Relaxed structures: Cmcm ZrSi(111) on I4/mmm Y2BiO2(103)

5 cells of ZrSi(111) on 4 of Y2BiO2(103), with [31-4] along [33-1]; the film is strained by +0.7% and −0.7% in the plane and +0.2% along its normal. The learned potential PET-MAD placed the film on the substrate, for up to three pairs of terminations. DFT then relaxed up to 6 Å on each side of the interface, with the rest of the substrate held and the rest of the film rigid, and the same atoms of each slab alone.

The interface (16 Bi, 32 O, 50 Si, 32 Y and 50 Zr atoms), relaxed in r2SCAN+rVV10:
180
Lattice="-5.7828 8.8509 0 -9.6379 -8.8509 0 0 0 38.4" pbc="T T F"
O -9.638 -5.176 7.574
O -5.783 -5.176 7.574
O -7.711 3.675 7.574
O -3.855 3.675 7.574
Y -11.568 -4.354 8.265
Y -7.713 -4.354 8.265
Y -9.641 4.497 8.265
Y -5.785 4.497 8.265
Y -9.64 -7.217 8.444
Bi -13.508 -1.411 8.383
Bi -9.653 -1.411 8.383
Bi -5.798 -1.411 8.383
Bi -1.943 -1.411 8.383
Y -11.568 1.634 8.444
Y -7.713 1.634 8.444
Y -3.857 1.634 8.444
O -7.712 -6.386 9.082
O -9.64 2.465 9.082
O -5.785 2.465 9.082
O -1.929 2.465 9.082
O -9.639 -7.567 10.584
O -11.567 1.283 10.584
O -7.712 1.283 10.584
O -3.856 1.283 10.584
Y -7.713 -6.745 11.319
Bi -9.637 -3.82 11.27
Bi -5.782 -3.82 11.27
Y -11.568 -0.839 11.281
Y -7.713 -0.839 11.281
Y -3.858 -0.839 11.281
Y -9.641 2.106 11.319
Y -5.786 2.106 11.319
Y -1.93 2.106 11.319
Bi -7.71 5.031 11.27
Bi -3.854 5.031 11.27
Y -5.785 8.012 11.281
O -13.495 0.008 12.005
O -9.64 0.008 12.005
O -5.785 0.008 12.005
O -1.929 0.008 12.005
O -11.552 -1.267 13.471
O -7.703 -1.261 13.491
O -3.844 -1.322 13.451
O -5.783 7.566 13.486
Y -7.735 -3.388 14.131
Y -3.839 -3.436 14.145
Bi -9.79 -6.371 14.155
Y -11.514 -3.381 14.175
Y -5.748 -0.463 14.175
Y -1.94 -0.479 14.173
Y -13.491 -0.45 14.158
Y -9.633 -0.428 14.168
Bi -11.51 2.464 14.185
Bi -3.912 2.538 14.157
Y -5.764 5.438 14.159
Bi -7.47 2.464 14.253
O -13.472 -2.564 14.873
O -5.772 -2.591 14.877
O -7.689 6.246 14.92
O -9.623 -2.511 14.957
O -11.516 -3.9 16.347
O -7.732 -3.919 16.273
O -9.634 4.847 16.369
O -5.721 4.9 16.404
Y -7.805 -6.036 16.862
Y -5.796 -3.108 17.001
Y -13.448 -3.013 17.014
Bi -3.685 -0.091 17.041
Y -9.687 2.745 17.03
Y -1.859 2.802 17.011
Y -7.703 5.604 17.032
Bi -11.537 -0.006 17.131
Y -5.583 2.83 17.143
Y -9.616 -3.127 17.15
Bi -7.84 -0.422 17.431
Bi -14.984 -0.13 17.617
O -5.871 -5.251 17.726
O -7.667 3.317 17.748
O -9.598 -5.252 17.849
O -3.655 3.79 17.936
Si -6.498 -4.933 19.387
Si -12.041 -1.639 19.513
Si -6.836 0.426 19.698
Zr -2.366 -0.597 19.816
Si -1.922 2.036 19.825
Zr -7.757 2.998 19.844
Zr -12.489 -4.319 19.874
Zr -12.78 1.036 19.851
Si -7.4 5.73 19.856
Zr -7.363 -2.381 19.996
Zr -9.181 -5.274 20.082
Si -10.054 -2.711 20.343
Zr -9.591 0.046 20.307
Si -4.997 -0.9 20.416
Si -10.383 2.652 20.365
Zr -5.008 7.144 20.388
Si -9.645 -7.96 20.517
Zr -4.221 -3.475 20.513
Zr -4.586 1.801 20.514
Si -5.469 4.428 20.454
Si -11.051 -4.076 22.212
Si -1.048 -0.516 22.245
Si -11.45 1.248 22.191
Si -6.044 -2.263 22.276
Zr -11.889 -1.49 22.339
Si -6.452 3.035 22.265
Zr -6.468 -5.002 22.367
Zr -6.896 0.328 22.418
Zr -1.885 2.08 22.477
Zr -7.283 5.622 22.481
Zr -8.716 -2.537 22.907
Zr -14.1 1.006 22.93
Zr -9.117 2.774 22.928
Zr -4.089 4.55 22.946
Si -9.127 -5.246 23.05
Zr -3.701 -0.749 22.957
Si -9.533 0.065 23.072
Si -4.897 7.156 23.11
Si -4.127 -3.452 23.155
Si -4.527 1.854 23.158
Si -10.196 -6.647 24.805
Si -10.582 -1.336 24.805
Si -5.57 0.434 24.805
Si -10.967 3.974 24.805
Si -5.955 5.744 24.805
Zr -11.03 -4.043 24.978
Zr -6.018 -2.273 24.978
Zr -1.006 -0.503 24.978
Zr -11.415 1.268 24.978
Zr -6.404 3.038 24.978
Zr -7.825 -5.115 25.518
Zr -13.222 -1.575 25.518
Zr -8.211 0.195 25.518
Zr -3.199 1.966 25.518
Zr -8.596 5.506 25.518
Si -8.658 -2.513 25.69
Si -3.646 -0.743 25.69
Si -14.055 1.028 25.69
Si -9.044 2.798 25.69
Si -4.032 4.568 25.69
Si -9.725 -3.892 27.362
Si -4.713 -2.121 27.362
Si -15.122 -0.351 27.362
Si -10.11 1.419 27.362
Si -5.099 3.189 27.362
Zr -10.151 -6.599 27.556
Zr -10.537 -1.289 27.556
Zr -5.525 0.482 27.556
Zr -10.922 4.022 27.556
Zr -5.91 5.792 27.556
Zr -12.358 -4.117 28.087
Zr -7.347 -2.347 28.087
Zr -2.335 -0.576 28.087
Zr -12.744 1.194 28.087
Zr -7.732 2.964 28.087
Si -7.806 -5.069 28.236
Si -13.203 -1.529 28.236
Si -8.191 0.242 28.236
Si -3.18 2.012 28.236
Si -8.577 5.552 28.236
Zr -9.641 -3.819 30.045
Zr -4.63 -2.049 30.045
Zr -15.039 -0.279 30.045
Zr -10.027 1.491 30.045
Zr -5.015 3.261 30.045
Si -8.803 -6.43 30.138
Si -9.188 -1.119 30.138
Si -4.176 0.651 30.138
Si -9.573 4.191 30.138
Si -4.562 5.962 30.138
Zr -6.482 -4.901 30.533
Zr -11.879 -1.361 30.533
Zr -6.868 0.409 30.533
Zr -1.856 2.179 30.533
Zr -7.253 5.72 30.533
Si -12.252 -4.115 30.904
Si -7.24 -2.345 30.904
Si -2.229 -0.575 30.904
Si -12.637 1.195 30.904
Si -7.626 2.965 30.904

The strained slab of Cmcm ZrSi(111) alone (50 Si and 50 Zr atoms), relaxed in r2SCAN+rVV10:
100
Lattice="-5.7828 8.8509 0 -9.6379 -8.8509 0 0 0 25.6" pbc="T T F"
Si -6.535 -4.947 7.147
Si -11.932 -1.407 7.147
Si -6.92 0.363 7.147
Si -1.909 2.134 7.147
Si -7.306 5.674 7.147
Zr -12.302 -4.155 7.495
Zr -7.29 -2.385 7.495
Zr -2.279 -0.615 7.495
Zr -12.688 1.155 7.495
Zr -7.676 2.926 7.495
Si -9.583 -7.929 7.875
Si -9.968 -2.618 7.875
Si -4.956 -0.848 7.875
Si -10.354 2.692 7.875
Si -5.342 4.463 7.875
Zr -9.152 -5.223 8.003
Zr -4.141 -3.453 8.003
Zr -9.538 0.088 8.003
Zr -4.526 1.858 8.003
Zr -4.912 7.168 8.003
Si -10.979 -3.99 9.798
Si -5.968 -2.22 9.798
Si -0.956 -0.45 9.798
Si -11.365 1.32 9.798
Si -6.353 3.09 9.798
Zr -6.432 -4.943 9.951
Zr -11.829 -1.403 9.951
Zr -6.817 0.368 9.951
Zr -1.806 2.138 9.951
Zr -7.203 5.678 9.951
Zr -8.642 -2.475 10.478
Zr -3.631 -0.705 10.478
Zr -14.039 1.065 10.478
Zr -9.028 2.835 10.478
Zr -4.016 4.605 10.478
Si -9.066 -5.176 10.685
Si -4.055 -3.406 10.685
Si -9.452 0.134 10.685
Si -4.44 1.905 10.685
Si -4.826 7.215 10.685
Si -10.134 -6.577 12.358
Si -10.519 -1.266 12.358
Si -5.507 0.504 12.358
Si -10.905 4.044 12.358
Si -5.893 5.814 12.358
Zr -10.968 -3.973 12.531
Zr -5.956 -2.203 12.531
Zr -0.944 -0.432 12.531
Zr -11.353 1.338 12.531
Zr -6.341 3.108 12.531
Zr -7.763 -5.045 13.07
Zr -13.16 -1.504 13.07
Zr -8.148 0.266 13.07
Zr -3.136 2.036 13.07
Zr -8.534 5.576 13.07
Si -8.596 -2.443 13.243
Si -3.584 -0.672 13.243
Si -13.993 1.098 13.243
Si -8.981 2.868 13.243
Si -3.969 4.638 13.243
Si -9.662 -3.821 14.915
Si -4.651 -2.051 14.915
Si -15.06 -0.281 14.915
Si -10.048 1.489 14.915
Si -5.036 3.259 14.915
Zr -10.089 -6.529 15.109
Zr -10.474 -1.218 15.109
Zr -5.463 0.552 15.109
Zr -10.86 4.092 15.109
Zr -5.848 5.862 15.109
Zr -12.296 -4.046 15.639
Zr -7.284 -2.276 15.639
Zr -2.272 -0.506 15.639
Zr -12.681 1.264 15.639
Zr -7.67 3.034 15.639
Si -7.743 -4.999 15.789
Si -13.141 -1.458 15.789
Si -8.129 0.312 15.789
Si -3.117 2.082 15.789
Si -8.514 5.622 15.789
Zr -9.579 -3.749 17.598
Zr -4.567 -1.979 17.598
Zr -14.976 -0.209 17.598
Zr -9.964 1.561 17.598
Zr -4.953 3.332 17.598
Si -8.74 -6.36 17.691
Si -9.126 -1.049 17.691
Si -4.114 0.721 17.691
Si -9.511 4.261 17.691
Si -4.499 6.032 17.691
Zr -6.42 -4.831 18.086
Zr -11.817 -1.291 18.086
Zr -6.805 0.479 18.086
Zr -1.794 2.25 18.086
Zr -7.191 5.79 18.086
Si -12.19 -4.045 18.456
Si -7.178 -2.275 18.456
Si -2.166 -0.505 18.456
Si -12.575 1.265 18.456
Si -7.563 3.036 18.456
